Relaxed structures: Fm-3m TaC(100) on Fd-3m MgCu2(100)

5 cells of TaC(100) on 2 of MgCu2(100), with [031] along [001]; the film is strained by −1.5% and −1.5% in the plane and +0.6% along its normal. The learned potential PET-MAD placed the film on the substrate, for up to three pairs of terminations. DFT then relaxed up to 6 Å on each side of the interface, with the rest of the substrate held and the rest of the film rigid, and the same atoms of each slab alone.

The interface (30 C, 28 Cu, 14 Mg and 30 Ta atoms), relaxed in r2SCAN+rVV10:
102
Lattice="4.9071 4.9071 0 -4.9071 4.9071 0 0 0 38.4" pbc="T T F"
Mg -2.454 4.9 7.045
Mg 2.453 4.9 7.045
Cu 0.003 1.243 7.808
Cu 0.002 3.662 7.808
Cu 0.003 6.15 7.808
Cu 0.002 8.569 7.808
Mg -2.457 7.356 8.683
Mg 2.45 7.356 8.683
Cu -3.684 4.904 9.519
Cu -1.228 4.904 9.511
Cu 1.223 4.904 9.519
Cu 3.679 4.904 9.511
Mg -0.003 2.452 10.39
Mg -0.003 7.359 10.39
Cu -2.453 3.681 11.24
Cu 2.454 3.681 11.24
Cu -2.453 6.128 11.241
Cu 2.455 6.128 11.241
Mg -0.002 4.906 12.106
Mg 4.905 4.906 12.106
Cu -1.227 2.454 12.948
Cu 1.227 2.454 12.948
Cu -1.227 7.361 12.948
Cu 1.227 7.361 12.948
Mg -2.453 4.885 13.827
Mg 2.441 4.913 13.768
Cu 0.04 1.217 14.659
Cu -0.036 3.642 14.672
Cu -0.045 6.122 14.657
Cu 0.045 8.615 14.67
Mg 2.427 2.451 15.52
Mg -2.352 2.466 15.612
Cu 3.554 4.926 16.244
Cu 1.201 4.837 16.272
Cu -1.22 4.862 16.451
Cu -3.683 5.043 16.509
Mg 0.078 7.389 17.062
Mg 0.105 2.575 17.612
Cu 2.133 5.947 18.114
Cu -2.114 6.36 18.093
Cu -2.563 3.674 18.204
Cu 4.507 4.796 18.334
C 0.436 2.783 20.033
C 1.437 5.715 20.05
C -1.521 6.695 20.023
Ta 2.387 3.747 20.194
C -2.503 3.756 20.182
Ta -0.531 4.736 20.175
C 4.371 4.722 20.231
Ta -3.493 5.721 20.25
Ta 0.444 7.655 20.198
Ta -1.486 1.814 20.257
C 2.405 3.748 22.327
C -0.537 4.738 22.323
C 0.446 7.67 22.345
C -1.52 1.79 22.376
Ta 0.442 2.776 22.385
Ta -2.506 3.752 22.388
Ta 4.367 4.725 22.393
C -3.482 5.717 22.37
Ta 1.433 5.714 22.372
Ta -1.518 6.696 22.37
Ta -1.52 1.788 24.592
C 0.444 2.771 24.608
C -2.501 3.752 24.615
Ta 2.404 3.751 24.587
Ta -0.538 4.733 24.587
C 4.369 4.731 24.621
Ta -3.48 5.716 24.591
C 1.425 5.713 24.604
C -1.52 6.695 24.599
Ta 0.444 7.673 24.598
C -1.52 1.787 26.829
Ta 0.443 2.768 26.829
Ta -2.501 3.75 26.829
C 2.406 3.75 26.829
C -0.538 4.731 26.829
Ta 4.369 4.731 26.829
C -3.483 5.713 26.829
Ta 1.425 5.713 26.829
Ta -1.52 6.694 26.829
C 0.443 7.676 26.829
Ta -1.52 1.788 29.008
Ta 2.406 3.751 29.008
Ta -0.538 4.732 29.008
Ta -3.482 5.713 29.008
Ta 0.443 7.676 29.008
C 0.444 2.768 29.087
C -2.501 3.75 29.087
C 4.369 4.731 29.087
C 1.425 5.713 29.087
C -1.519 6.694 29.087
Ta 0.447 2.772 31.154
Ta -2.497 3.754 31.154
Ta 4.373 4.735 31.154
Ta 1.429 5.717 31.154
Ta -1.516 6.698 31.154
C -1.515 1.79 31.391
C 2.41 3.753 31.391
C -0.534 4.734 31.391
C -3.478 5.716 31.391
C 0.447 7.678 31.391

The strained slab of Fm-3m TaC(100) alone (30 C and 30 Ta atoms), relaxed in r2SCAN+rVV10:
60
Lattice="4.9071 4.9071 0 -4.9071 4.9071 0 0 0 25.6" pbc="T T F"
C 0.43 2.745 7.163
C -2.514 3.727 7.163
C 4.356 4.708 7.163
C 1.411 5.69 7.163
C -1.533 6.671 7.163
Ta -1.533 1.764 7.355
Ta 2.393 3.727 7.355
Ta -0.551 4.708 7.355
Ta -3.495 5.69 7.355
Ta 0.43 7.653 7.355
C -1.533 1.764 9.423
C 2.393 3.727 9.423
C -0.551 4.708 9.423
C -3.495 5.69 9.423
C 0.43 7.653 9.423
Ta 0.43 2.746 9.503
Ta -2.514 3.727 9.504
Ta 4.356 4.708 9.504
Ta 1.412 5.69 9.504
Ta -1.533 6.671 9.504
Ta -1.532 1.765 11.654
C 0.431 2.747 11.713
C -2.514 3.728 11.713
Ta 2.394 3.728 11.654
Ta -0.551 4.71 11.654
C 4.356 4.71 11.713
Ta -3.495 5.691 11.654
C 1.412 5.691 11.713
C -1.532 6.672 11.713
Ta 0.43 7.654 11.654
C -1.532 1.764 13.917
Ta 0.43 2.746 13.917
Ta -2.514 3.727 13.917
C 2.393 3.727 13.917
C -0.551 4.708 13.917
Ta 4.356 4.708 13.917
C -3.495 5.69 13.917
Ta 1.412 5.69 13.917
Ta -1.532 6.671 13.917
C 0.43 7.653 13.917
Ta -1.532 1.765 16.096
Ta 2.393 3.728 16.096
Ta -0.551 4.709 16.096
Ta -3.495 5.691 16.096
Ta 0.431 7.654 16.096
C 0.431 2.746 16.175
C -2.514 3.727 16.175
C 4.356 4.709 16.175
C 1.412 5.69 16.175
C -1.532 6.672 16.175
Ta 0.435 2.75 18.242
Ta -2.51 3.731 18.242
Ta 4.36 4.713 18.242
Ta 1.416 5.694 18.242
Ta -1.528 6.676 18.242
C -1.528 1.767 18.479
C 2.398 3.73 18.479
C -0.547 4.712 18.479
C -3.491 5.693 18.479
C 0.435 7.656 18.479

The interface (30 C, 28 Cu, 14 Mg and 30 Ta atoms), relaxed in r2SCAN+rVV10:
102
Lattice="4.9071 4.9071 0 -4.9071 4.9071 0 0 0 38.4" pbc="T T F"
Cu -0.004 1.273 7.163
Cu -0.001 3.638 7.163
Cu -0.004 6.18 7.163
Cu -0.001 8.545 7.163
Mg 2.447 2.456 7.831
Mg 2.448 7.363 7.831
Cu -3.681 4.907 8.772
Cu -1.235 4.907 8.766
Cu 1.227 4.907 8.772
Cu 3.673 4.907 8.766
Mg -0.003 2.451 9.634
Mg -0.003 7.359 9.634
Cu -2.454 3.679 10.469
Cu 2.453 3.679 10.469
Cu -2.455 6.136 10.468
Cu 2.452 6.136 10.468
Mg -0.001 4.905 11.347
Mg -0.001 9.812 11.347
Cu -1.227 2.454 12.186
Cu 1.227 2.454 12.186
Cu -1.227 7.361 12.186
Cu 1.227 7.361 12.186
Mg 2.453 4.907 13.009
Mg -2.454 4.908 13.064
Cu 0.065 1.232 13.924
Cu -0.065 3.676 13.925
Cu -0.071 6.115 13.878
Cu 0.07 8.608 13.878
Mg -2.426 2.489 14.7
Mg -2.481 7.327 14.701
Cu 1.243 4.929 15.492
Cu 3.663 4.888 15.492
Cu -3.655 4.923 15.842
Cu -1.253 4.894 15.843
Mg 0 7.364 16.291
Mg 0 2.457 16.551
Cu 2.368 3.471 17.104
Cu 2.539 6.35 17.103
Cu -2.797 3.685 17.931
Mg 4.415 4.73 17.867
Mg 0.492 5.091 17.868
Cu -2.11 6.136 17.931
C -0.001 2.459 20
C -2.942 3.444 19.979
Ta 1.955 3.426 20.029
C 3.937 4.425 19.993
C 0.968 5.399 19.992
C -1.967 6.38 19.979
Ta 2.95 6.399 20.029
Ta -0.001 7.365 20.063
Ta -1.003 4.39 20.158
Ta -3.906 5.434 20.157
C 1.965 3.442 22.209
Ta 3.915 4.435 22.244
Ta 0.991 5.39 22.244
C 2.94 6.383 22.209
C -0.001 7.366 22.211
Ta -0.001 2.459 22.282
Ta -2.95 3.419 22.264
C -0.986 4.425 22.257
C -3.922 5.399 22.257
Ta -1.959 6.405 22.264
C 0 2.459 24.502
C -2.946 3.441 24.488
Ta 1.96 3.444 24.469
Ta -0.981 4.421 24.464
C 3.926 4.42 24.493
Ta -3.927 5.405 24.464
C 0.98 5.405 24.493
C -1.962 6.384 24.488
Ta 2.946 6.382 24.469
Ta -0.001 7.366 24.468
Ta 0 2.459 26.711
Ta -2.945 3.44 26.711
C 1.962 3.44 26.711
C -0.982 4.422 26.711
Ta 3.925 4.422 26.711
C -3.926 5.403 26.711
Ta 0.981 5.403 26.711
Ta -1.963 6.385 26.711
C 2.944 6.385 26.711
C 0 7.366 26.711
Ta 1.963 3.441 28.89
Ta -0.982 4.423 28.89
Ta -3.926 5.404 28.89
Ta 2.944 6.385 28.89
Ta 0 7.367 28.89
C 0 2.459 28.968
C -2.944 3.44 28.968
C 3.925 4.422 28.968
C 0.981 5.403 28.968
C -1.963 6.385 28.968
Ta 0.004 2.463 31.036
Ta -2.941 3.444 31.036
Ta 3.929 4.426 31.036
Ta 0.985 5.407 31.036
Ta -1.959 6.389 31.036
C 1.967 3.443 31.273
C -0.978 4.425 31.273
C -3.922 5.406 31.273
C 2.948 6.388 31.273
C 0.004 7.369 31.273
